Relaxed crystal structures

NdRh3H6 (Cm), relaxed in r2SCAN:
{"group": "Cm", "cell": {"a": 7.029, "b": 6.957, "c": 5.011, "beta": 134.21}, "sites": [["Nd", "2a", 0, 0, 0], ["Rh", "2a", 0.4905, 0, 0.0066], ["Rh", "4b", 0.0034, 0.2512, 0.5019], ["H", "2a", 0.075, 0, 0.5476], ["H", "2a", 0.4952, 0, 0.6412], ["H", "4b", 0.2064, 0.3176, 0.3984], ["H", "4b", 0.2916, 0.2016, -0.0012]]}

Nd2Rh4Sn3 (Cmce), relaxed in r2SCAN:
{"group": "Cmce", "cell": {"a": 6.029, "b": 16.253, "c": 7.408}, "sites": [["Nd", "8f", 0, 0.1039, 0.4222], ["Rh", "8e", 0.25, 0.4286, 0.25], ["Rh", "8f", 0, 0.1723, 0.0212], ["Sn", "4a", 0, 0, 0], ["Sn", "8e", 0.25, 0.2648, 0.25]]}

Nd2Rh2Pd4B (P4/mmm), relaxed in r2SCAN:
{"group": "P4/mmm", "cell": {"a": 4.28, "c": 8.199}, "sites": [["Nd", "2g", 0, 0, 0.2591], ["Rh", "2h", 0.5, 0.5, 0.2491], ["Pd", "2e", 0, 0.5, 0.5], ["Pd", "2f", 0, 0.5, 0], ["B", "1c", 0.5, 0.5, 0]]}

NdRh2Pd4InB (P4mm), relaxed in r2SCAN:
{"group": "P4mm", "cell": {"a": 4.195, "c": 8.038}, "sites": [["Nd", "1a", 0, 0, 0.258], ["In", "1a", 0, 0, 0.7566], ["Pd", "1b", 0.5, 0.5, 0.2843], ["Pd", "1b", 0.5, 0.5, 0.7499], ["Pd", "2c", 0.5, 0, 0.5232], ["Rh", "2c", 0.5, 0, -0.0128], ["B", "1b", 0.5, 0.5, 0.0251]]}

Nd2Rh3Al9 (Cmcm), relaxed in r2SCAN:
{"group": "Cmcm", "cell": {"a": 13.063, "b": 7.656, "c": 9.555}, "sites": [["Nd", "8g", 0.1616, 0.1669, 0.25], ["Rh", "4a", 0, 0, 0], ["Rh", "8e", 0.3288, 0, 0], ["Al", "4c", 0, 0.8679, 0.25], ["Al", "8f", 0, 0.3341, 0.0411], ["Al", "8g", 0.1037, 0.5566, 0.25], ["Al", "16h", 0.1663, 0.1693, 0.5728]]}

Nd2Rh3Al9 (Cmcm), relaxed in PBEsol:
{"group": "Cmcm", "cell": {"a": 13.019, "b": 7.626, "c": 9.517}, "sites": [["Nd", "8g", 0.1616, 0.1669, 0.25], ["Rh", "4a", 0, 0, 0], ["Rh", "8e", 0.3289, 0, 0], ["Al", "4c", 0, 0.8701, 0.25], ["Al", "8f", 0, 0.3334, 0.045], ["Al", "8g", 0.1045, 0.5553, 0.25], ["Al", "16h", 0.1669, 0.1687, 0.5734]]}

Nd3Rh7Sb4 (C2/m), relaxed in r2SCAN:
{"group": "C2/m", "cell": {"a": 16.111, "b": 4.252, "c": 9.933, "beta": 125.54}, "sites": [["Nd", "2a", 0, 0, 0], ["Nd", "4i", 0.3373, 0, 0.3496], ["Rh", "2c", 0, 0, 0.5], ["Rh", "4i", 0.1615, 0, 0.4272], ["Rh", "4i", 0.3057, 0, 0.9616], ["Rh", "4i", 0.4913, 0, 0.7087], ["Sb", "4i", 0.1116, 0, 0.8346], ["Sb", "4i", 0.3353, 0, 0.7266]]}

Nd4Rh2Hg5 (P2/m), relaxed in r2SCAN:
{"group": "P2/m", "cell": {"a": 7.706, "b": 3.759, "c": 9.572, "beta": 94.3}, "sites": [["Nd", "2m", 0.2744, 0, 0.5614], ["Nd", "2m", 0.321, 0, 0.1506], ["Rh", "2n", 0.426, 0.5, 0.3589], ["Hg", "1b", 0, 0.5, 0], ["Hg", "2n", 0.0496, 0.5, 0.3277], ["Hg", "2n", 0.327, 0.5, 0.8541]]}
